Relaxed structures from a DFT study of the ligand transfer F* + SiCl4 → Cl* + SiFCl3, which hands Cl to a top Zr atom (originally bonded to 6 F) on β-ZrF4(100)

They can include metastable forms and reference structures, such as a clean host or a free molecule. Learned potentials proposed many of the starting structures, and made any amorphous part.

A slab (Cl4F128SiZr32), relaxed in r2SCAN+rVV10 with the first 54 atoms held:
165
Lattice="12.5928 0 0 3.1541 12.1914 0 0 0 30" pbc="T T F"
F 8.293 0.229 6.013
F 3.203 1.425 6
F 3.574 6.325 6.014
F 11.076 7.521 6
F 10.513 4.226 6.604
F 6.764 6.041 6.618
F 5.794 10.322 6.604
F 14.638 12.137 6.618
F 1.495 4.386 6.896
F 9.369 10.482 6.896
F 5.878 0.895 7.079
F 13.751 6.991 7.079
F 4.005 3.724 7.285
F 11.879 9.819 7.285
Zr 4.113 1.719 7.613
Zr 2.83 5.574 7.57
Zr 11.987 7.815 7.613
Zr 10.704 11.67 7.57
F 10.845 2.102 8.087
F 6.126 8.197 8.088
F 8.74 5.354 8.188
F 4.021 11.45 8.188
F 11.486 5.972 8.32
F 6.767 12.068 8.32
F 4.787 5.819 8.4
F 12.66 11.915 8.4
Zr 11.532 0.152 8.48
Zr 10.416 4.125 8.471
Zr 6.812 6.248 8.48
Zr 5.697 10.221 8.471
F 7.436 0.999 9.049
F 2.662 2.151 9
F 2.717 7.094 9.049
F 10.536 8.247 9.001
F 0.376 1.393 9.327
F 5.309 2.244 9.284
F 8.855 3.015 9.265
F 12.305 3.808 9.312
F 6.688 4.335 9.289
F 8.249 7.488 9.327
F 13.182 8.34 9.285
F 4.135 9.111 9.265
F 7.586 9.904 9.312
F 14.561 10.431 9.289
F 2.225 4.56 9.396
F 10.1 10.656 9.396
F 10.72 0.757 10.428
Zr 7.088 2.545 10.386
Zr 1.327 2.974 10.4
F 10.132 5.055 10.414
F 6.001 6.853 10.428
Zr 2.369 8.641 10.386
Zr 9.201 9.069 10.4
F 5.413 11.15 10.414
F 1.832 1.195 11.448
F 14.083 7.045 11.432
F 9.701 7.288 11.449
F 6.211 0.962 11.459
F 8.642 1.645 11.489
F 3.097 3.346 11.494
F 8.029 4.054 11.459
F 13.398 4.641 11.542
F 3.92 7.739 11.487
F 10.964 9.431 11.495
F 3.311 10.152 11.459
F 8.666 10.743 11.536
F 12.281 2.461 11.569
F 5.623 3.475 11.559
F 7.558 8.558 11.56
F 13.501 9.572 11.559
Zr 9.38 5.388 12.345
Zr 4.66 11.488 12.345
F 12.209 0.098 12.364
Zr 10.607 1.463 12.367
F 10.29 3.485 12.395
F 7.494 6.194 12.363
Zr 5.886 7.563 12.365
F 5.571 9.587 12.389
F 12.962 11.78 12.746
F 5.097 5.684 12.758
F 11.389 5.684 12.767
F 6.664 11.784 12.779
F 2.694 5.187 13.142
Zr 13.404 5.996 13.149
F 12.476 7.884 13.136
F 10.559 11.261 13.114
F 4.613 1.788 13.185
Zr 4.305 3.817 13.176
Zr 12.172 9.912 13.174
Zr 8.677 12.075 13.166
F 1.493 0.663 13.964
F 6.912 1.219 14.009
F 9.291 1.775 13.977
F 2.646 2.856 14.017
F 13.066 4.058 14.035
F 8.61 4.327 14.021
F 9.381 6.747 13.962
F 2.182 7.375 13.955
F 4.575 7.89 13.971
F 8.373 10.13 14.027
F 3.891 10.434 14.019
F 11.8 1.856 14.094
F 6.234 3.63 14.071
F 7.083 7.966 14.069
F 10.55 8.926 14.067
F 14.08 9.756 14.085
F 4.855 0.158 15.11
Zr 0.976 2.334 15.129
Zr 7.822 2.706 15.127
F 4.185 4.599 15.114
F 12.746 6.302 15.087
Zr 8.845 8.396 15.135
Zr 3.099 8.825 15.127
F 12.018 10.726 15.103
F 9.616 3.188 16.073
F 4.871 9.264 16.11
F 2.649 1.493 16.178
F 6.062 2.191 16.209
F 1.896 3.919 16.232
F 8.046 6.763 16.191
F 3.51 7.029 16.184
F 10.46 7.532 16.239
F 13.935 8.309 16.222
F 0.291 0.68 16.272
F 8.277 0.952 16.263
F 9.747 9.97 16.258
F 12.193 3.042 16.488
F 7.401 4.209 16.536
F 7.433 9.16 16.461
F 15.258 10.344 16.507
Zr 12.368 7.208 17.037
Zr 4.497 1.114 17.056
Zr 3.351 5.137 17.054
F 11.484 5.339 17.093
Zr 11.207 11.21 17.055
F 5.403 5.698 17.229
F 6.692 11.483 17.22
F 13.273 11.592 17.244
F 4.104 3.2 17.354
F 14.095 6.064 17.423
F 11.939 9.259 17.351
F 9.362 12.131 17.393
Zr 10.639 3.581 17.91
Zr 7.329 5.735 17.915
Zr 15.187 11.88 17.897
Zr 5.987 9.563 17.95
F 11.142 1.518 18.175
F 9.291 5.336 18.189
F 4.431 11.001 18.22
F 7.054 7.653 18.446
F 8.999 2.885 18.63
F 4.587 8.415 18.573
F 4.453 1.158 18.937
F 3.438 5.186 18.93
F 12.18 7.169 18.906
F 11.295 11.287 18.928
Cl 1.323 1.664 19.015
F 11.666 3.931 19.461
F 6.85 4.979 19.563
F 6.835 10.094 19.551
F 14.783 11.322 19.647
Si 1.382 1.668 21.108
Cl 2.348 3.351 21.599
Cl 2.376 0.018 21.654
Cl 12.086 1.642 21.779

A slab (Cl4F128SiZr32), relaxed in r2SCAN+rVV10 with the first 54 atoms held:
165
Lattice="12.5928 0 0 3.1541 12.1914 0 0 0 30" pbc="T T F"
F 8.293 0.229 6.013
F 3.203 1.425 6
F 3.574 6.325 6.014
F 11.076 7.521 6
F 10.513 4.226 6.604
F 6.764 6.041 6.618
F 5.794 10.322 6.604
F 14.638 12.137 6.618
F 1.495 4.386 6.896
F 9.369 10.482 6.896
F 5.878 0.895 7.079
F 13.751 6.991 7.079
F 4.005 3.724 7.285
F 11.879 9.819 7.285
Zr 4.113 1.719 7.613
Zr 2.83 5.574 7.57
Zr 11.987 7.815 7.613
Zr 10.704 11.67 7.57
F 10.845 2.102 8.087
F 6.126 8.197 8.088
F 8.74 5.354 8.188
F 4.021 11.45 8.188
F 11.486 5.972 8.32
F 6.767 12.068 8.32
F 4.787 5.819 8.4
F 12.66 11.915 8.4
Zr 11.532 0.152 8.48
Zr 10.416 4.125 8.471
Zr 6.812 6.248 8.48
Zr 5.697 10.221 8.471
F 7.436 0.999 9.049
F 2.662 2.151 9
F 2.717 7.094 9.049
F 10.536 8.247 9.001
F 0.376 1.393 9.327
F 5.309 2.244 9.284
F 8.855 3.015 9.265
F 12.305 3.808 9.312
F 6.688 4.335 9.289
F 8.249 7.488 9.327
F 13.182 8.34 9.285
F 4.135 9.111 9.265
F 7.586 9.904 9.312
F 14.561 10.431 9.289
F 2.225 4.56 9.396
F 10.1 10.656 9.396
F 10.72 0.757 10.428
Zr 7.088 2.545 10.386
Zr 1.327 2.974 10.4
F 10.132 5.055 10.414
F 6.001 6.853 10.428
Zr 2.369 8.641 10.386
Zr 9.201 9.069 10.4
F 5.413 11.15 10.414
F 1.833 1.194 11.448
F 14.082 7.045 11.431
F 9.702 7.287 11.449
F 6.211 0.962 11.459
F 8.642 1.644 11.488
F 3.097 3.347 11.492
F 8.029 4.054 11.458
F 13.397 4.641 11.541
F 3.92 7.737 11.487
F 10.964 9.432 11.495
F 3.311 10.151 11.46
F 8.667 10.744 11.536
F 12.282 2.461 11.569
F 5.624 3.476 11.559
F 7.558 8.559 11.561
F 13.501 9.571 11.56
Zr 9.38 5.387 12.344
Zr 4.66 11.488 12.345
F 12.209 0.097 12.363
Zr 10.607 1.462 12.366
F 10.29 3.484 12.394
F 7.493 6.194 12.362
Zr 5.885 7.563 12.366
F 5.57 9.587 12.389
F 12.961 11.78 12.745
F 5.098 5.684 12.761
F 11.389 5.684 12.767
F 6.664 11.784 12.779
F 2.695 5.189 13.141
Zr 13.405 5.996 13.147
F 12.475 7.884 13.138
F 10.559 11.262 13.119
F 4.612 1.787 13.183
Zr 4.304 3.817 13.176
Zr 12.172 9.913 13.176
Zr 8.677 12.075 13.166
F 1.492 0.662 13.965
F 6.911 1.219 14.008
F 9.291 1.772 13.976
F 2.644 2.857 14.012
F 13.066 4.057 14.033
F 8.609 4.324 14.019
F 9.379 6.746 13.961
F 2.182 7.379 13.953
F 4.574 7.892 13.974
F 8.369 10.131 14.026
F 3.891 10.434 14.022
F 11.8 1.855 14.094
F 6.233 3.628 14.073
F 7.081 7.964 14.07
F 10.546 8.928 14.062
F 14.081 9.758 14.086
F 4.856 0.16 15.109
Zr 0.976 2.335 15.128
Zr 7.823 2.703 15.127
F 4.183 4.597 15.115
F 12.751 6.301 15.085
Zr 8.842 8.395 15.132
Zr 3.096 8.826 15.129
F 12.022 10.723 15.11
F 9.616 3.186 16.07
F 4.867 9.261 16.116
F 2.652 1.497 16.17
F 6.063 2.192 16.213
F 1.894 3.922 16.231
F 8.047 6.762 16.19
F 3.504 7.028 16.186
F 10.459 7.532 16.229
F 13.933 8.307 16.224
F 0.295 0.68 16.276
F 8.281 0.945 16.265
F 9.745 9.968 16.255
F 12.194 3.042 16.485
F 7.402 4.209 16.531
F 7.432 9.158 16.459
F 15.254 10.345 16.515
Zr 12.361 7.202 17.031
Zr 4.497 1.115 17.054
Zr 3.348 5.137 17.056
F 11.472 5.335 17.067
Zr 11.203 11.203 17.06
F 5.401 5.698 17.223
F 6.692 11.484 17.21
F 11.939 9.252 17.349
F 13.268 11.581 17.296
F 4.102 3.201 17.358
F 14.088 6.063 17.433
F 9.36 12.131 17.386
Zr 10.639 3.583 17.907
Zr 7.327 5.732 17.912
Zr 5.992 9.567 17.95
Zr 15.195 11.888 17.904
F 11.153 1.525 18.172
F 9.288 5.332 18.191
F 4.441 11.011 18.218
F 7.048 7.648 18.446
F 9.004 2.877 18.627
F 4.589 8.431 18.59
F 4.453 1.151 18.936
F 3.442 5.195 18.931
F 12.122 7.145 18.893
F 11.251 11.249 18.935
Cl 1.346 1.697 19.007
F 11.665 3.947 19.455
F 6.843 4.951 19.547
F 6.87 10.099 19.534
F 14.845 11.4 19.686
Si 1.496 1.647 21.093
Cl 2.624 3.229 21.578
Cl 5.517 12.1 21.577
Cl 12.234 1.777 21.843

A slab (Cl4F128SiZr32), relaxed in r2SCAN+rVV10 with the first 54 atoms held:
165
Lattice="12.5928 0 0 3.1541 12.1914 0 0 0 30" pbc="T T F"
F 8.293 0.229 6.013
F 3.203 1.425 6
F 3.574 6.325 6.014
F 11.076 7.521 6
F 10.513 4.226 6.604
F 6.764 6.041 6.618
F 5.794 10.322 6.604
F 14.638 12.137 6.617
F 1.495 4.386 6.896
F 9.369 10.482 6.896
F 5.878 0.895 7.079
F 13.751 6.991 7.079
F 4.005 3.724 7.285
F 11.879 9.819 7.285
Zr 4.113 1.719 7.613
Zr 2.83 5.574 7.57
Zr 11.987 7.815 7.613
Zr 10.704 11.67 7.57
F 10.845 2.102 8.087
F 6.126 8.197 8.088
F 8.74 5.354 8.188
F 4.021 11.45 8.188
F 11.486 5.972 8.32
F 6.767 12.068 8.32
F 4.787 5.819 8.4
F 12.66 11.915 8.4
Zr 11.532 0.152 8.48
Zr 10.416 4.125 8.471
Zr 6.812 6.248 8.48
Zr 5.697 10.221 8.471
F 7.436 0.999 9.049
F 2.662 2.151 9
F 2.717 7.094 9.049
F 10.536 8.247 9.001
F 0.376 1.393 9.327
F 5.309 2.244 9.284
F 8.855 3.015 9.265
F 12.305 3.808 9.312
F 6.688 4.335 9.289
F 8.249 7.488 9.327
F 13.182 8.34 9.285
F 4.135 9.111 9.265
F 7.586 9.904 9.312
F 14.561 10.431 9.289
F 2.225 4.56 9.396
F 10.1 10.656 9.396
F 10.72 0.757 10.428
Zr 7.088 2.545 10.386
Zr 1.327 2.974 10.4
F 10.132 5.055 10.414
F 6.001 6.853 10.428
Zr 2.369 8.641 10.386
Zr 9.201 9.069 10.4
F 5.413 11.15 10.414
F 6.209 0.953 11.438
F 1.831 1.192 11.446
F 14.081 7.05 11.44
F 9.704 7.287 11.448
F 8.641 1.645 11.491
F 3.088 3.341 11.502
F 8.03 4.055 11.461
F 13.39 4.645 11.538
F 3.921 7.74 11.491
F 10.964 9.435 11.499
F 3.31 10.152 11.46
F 8.671 10.739 11.538
F 12.281 2.461 11.564
F 5.623 3.477 11.556
F 7.562 8.556 11.565
F 13.496 9.572 11.556
Zr 9.381 5.39 12.344
Zr 4.662 11.487 12.343
F 12.212 0.098 12.365
Zr 10.607 1.465 12.367
F 10.291 3.488 12.389
F 7.492 6.192 12.365
Zr 5.888 7.561 12.366
F 5.571 9.583 12.388
F 5.088 5.687 12.748
F 12.963 11.782 12.748
F 11.388 5.683 12.775
F 6.668 11.779 12.771
F 4.607 1.789 13.149
F 2.687 5.173 13.134
F 10.562 11.271 13.131
Zr 4.303 3.818 13.178
Zr 13.402 5.988 13.155
F 12.479 7.884 13.16
Zr 12.176 9.914 13.176
Zr 8.682 12.084 13.153
F 1.509 0.664 13.962
F 6.91 1.262 13.96
F 9.301 1.791 13.983
F 13.084 4.036 14.029
F 8.617 4.335 14.024
F 9.381 6.755 13.963
F 2.194 7.358 13.956
F 4.586 7.887 13.984
F 8.363 10.138 14.034
F 3.899 10.432 14.021
F 11.803 1.859 14.083
F 2.677 2.843 14.071
F 6.222 3.654 14.072
F 7.087 7.953 14.083
F 10.541 8.94 14.058
F 14.096 9.75 14.067
F 4.861 0.188 15.087
Zr 0.972 2.311 15.137
Zr 7.819 2.722 15.123
F 4.17 4.633 15.109
F 12.751 6.272 15.096
Zr 8.847 8.405 15.135
Zr 3.099 8.818 15.119
F 12.042 10.722 15.107
F 9.581 3.191 16.129
F 4.855 9.289 16.129
F 0.226 0.661 16.227
F 8.223 0.949 16.21
F 2.595 1.476 16.243
F 6.049 2.201 16.194
F 8.115 6.759 16.239
F 3.503 7.046 16.21
F 10.486 7.568 16.227
F 13.924 8.294 16.194
F 1.869 3.91 16.254
F 9.743 9.993 16.256
F 12.158 3.031 16.481
F 7.359 4.225 16.518
F 7.434 9.128 16.47
F 15.224 10.33 16.499
Zr 4.486 1.119 17.038
Zr 12.365 7.214 17.045
Zr 11.205 11.23 17.048
Zr 3.336 5.138 17.05
F 11.448 5.357 17.128
F 6.726 11.454 17.113
F 5.393 5.711 17.207
F 13.256 11.807 17.224
F 4.104 3.208 17.33
F 11.981 9.303 17.335
F 14.08 6.065 17.44
F 9.353 12.156 17.418
Zr 7.304 5.733 17.91
Zr 15.177 11.825 17.903
Zr 10.713 3.526 17.956
Zr 5.996 9.627 17.951
F 9.221 5.13 18.233
F 4.506 11.238 18.221
F 6.944 7.646 18.444
F 11.662 1.541 18.451
F 9.224 2.537 18.631
F 4.51 8.641 18.635
F 4.28 1.12 18.901
F 3.458 5.203 18.918
F 12.145 7.224 18.908
F 11.289 11.287 18.917
F 11.625 4.049 19.515
F 6.803 4.909 19.519
F 6.919 10.158 19.502
F 14.693 10.906 19.466
Cl 9.663 0.709 21.277
Cl 12.483 9.597 21.463
Si 13.151 11.251 22.409
Cl 15.135 11.081 22.772
Cl 12.168 11.458 24.165

A slab (ClF127Zr32), relaxed in r2SCAN+rVV10 with the first 54 atoms held:
160
Lattice="12.5928 0 0 3.1541 12.1914 0 0 0 30" pbc="T T F"
F 8.293 0.229 6.014
F 3.203 1.425 6
F 3.574 6.325 6.014
F 11.076 7.521 6
F 10.513 4.226 6.604
F 6.764 6.041 6.618
F 5.794 10.322 6.604
F 14.638 12.137 6.618
F 1.495 4.386 6.896
F 9.369 10.482 6.896
F 5.878 0.895 7.079
F 13.751 6.991 7.079
F 4.005 3.724 7.285
F 11.879 9.819 7.285
Zr 4.113 1.719 7.613
Zr 2.83 5.574 7.57
Zr 11.987 7.815 7.613
Zr 10.704 11.67 7.57
F 10.845 2.102 8.087
F 6.126 8.197 8.088
F 8.74 5.354 8.188
F 4.021 11.45 8.188
F 11.486 5.972 8.32
F 6.767 12.068 8.32
F 4.787 5.819 8.4
F 12.66 11.915 8.4
Zr 11.532 0.152 8.48
Zr 10.416 4.125 8.471
Zr 6.812 6.248 8.48
Zr 5.697 10.221 8.471
F 7.436 0.999 9.049
F 2.662 2.151 9
F 2.717 7.094 9.049
F 10.536 8.247 9.001
F 0.376 1.393 9.327
F 5.309 2.244 9.284
F 8.855 3.015 9.265
F 12.305 3.808 9.312
F 6.688 4.335 9.289
F 8.249 7.488 9.327
F 13.182 8.34 9.285
F 4.135 9.111 9.265
F 7.586 9.904 9.312
F 14.561 10.431 9.289
F 2.225 4.56 9.396
F 10.1 10.656 9.396
F 10.72 0.757 10.428
Zr 7.088 2.545 10.386
Zr 1.327 2.974 10.4
F 10.132 5.055 10.414
F 6.001 6.853 10.428
Zr 2.369 8.641 10.386
Zr 9.201 9.069 10.4
F 5.413 11.15 10.414
F 1.83 1.19 11.443
F 8.027 4.063 11.449
F 14.079 7.055 11.446
F 6.213 0.959 11.457
F 8.639 1.649 11.482
F 3.094 3.346 11.49
F 13.394 4.641 11.548
F 9.704 7.292 11.462
F 3.922 7.731 11.495
F 10.982 9.437 11.466
F 13.502 9.578 11.544
F 3.31 10.139 11.483
F 8.674 10.74 11.538
F 12.278 2.459 11.554
F 5.623 3.475 11.56
F 7.563 8.554 11.567
Zr 9.381 5.389 12.34
F 12.211 0.09 12.371
Zr 10.608 1.468 12.359
F 10.29 3.493 12.385
F 7.491 6.198 12.371
Zr 5.884 7.557 12.372
F 5.573 9.578 12.38
Zr 4.662 11.485 12.352
F 12.967 11.784 12.732
F 5.096 5.682 12.781
F 11.385 5.702 12.778
F 6.67 11.775 12.762
F 2.694 5.189 13.138
Zr 12.186 9.919 13.15
F 10.566 11.276 13.104
F 4.597 1.783 13.159
Zr 4.286 3.807 13.178
Zr 13.403 5.986 13.169
F 12.497 7.895 13.176
Zr 8.677 12.083 13.159
F 1.503 0.657 13.947
F 10.508 8.922 13.948
F 6.88 1.216 14.034
F 9.267 1.776 13.952
F 2.628 2.846 14.025
F 13.064 4.06 14.047
F 8.597 4.327 13.996
F 9.361 6.722 13.995
F 2.193 7.373 13.969
F 4.594 7.894 14.004
F 8.365 10.166 14.031
F 11.781 1.888 14.055
F 6.22 3.624 14.068
F 7.103 7.977 14.088
F 14.134 9.766 14.058
F 3.981 10.411 14.086
F 4.788 0.194 15.104
Zr 7.827 2.717 15.116
F 4.149 4.554 15.123
F 12.775 6.292 15.113
Zr 8.892 8.429 15.095
Zr 3.092 8.823 15.144
F 12.04 10.668 15.067
Zr 0.938 2.298 15.156
F 9.612 3.211 16.041
F 12.742 0.636 16.125
F 8.254 0.979 16.235
F 2.614 1.493 16.199
F 6.055 2.257 16.237
F 3.46 6.977 16.189
F 10.515 7.556 16.166
F 13.94 8.323 16.241
F 9.823 9.978 16.197
F 1.856 3.898 16.256
F 8.08 6.913 16.324
F 4.878 9.023 16.305
F 7.502 9.295 16.425
F 12.167 3.034 16.502
F 7.419 4.273 16.481
F 2.772 10.346 16.516
Zr 4.498 1.161 17.029
Zr 11.277 11.235 17.049
Zr 3.304 5.108 17.052
F 11.445 5.345 17.12
F 5.38 5.58 17.142
Zr 12.36 7.206 17.063
F 13.286 11.676 17.143
F 6.538 11.521 17.184
F 9.333 12.123 17.305
F 4.069 3.189 17.419
F 11.959 9.274 17.375
F 14.061 6.052 17.47
Zr 10.614 3.545 17.929
Zr 7.273 5.749 17.87
Zr 6.118 9.689 17.884
Zr 15.276 11.894 17.986
F 11.148 1.534 18.239
F 9.212 5.34 18.19
F 6.508 7.658 18.299
F 8.916 2.867 18.536
F 4.359 10.371 18.479
F 1.013 0.731 18.6
F 4.401 1.05 18.895
F 3.498 5.318 18.91
F 12.113 7.185 18.921
F 11.24 11.335 18.915
F 11.522 3.988 19.516
F 7.116 9.968 19.452
F 6.821 5.173 19.592
Cl 14.375 10.923 19.921
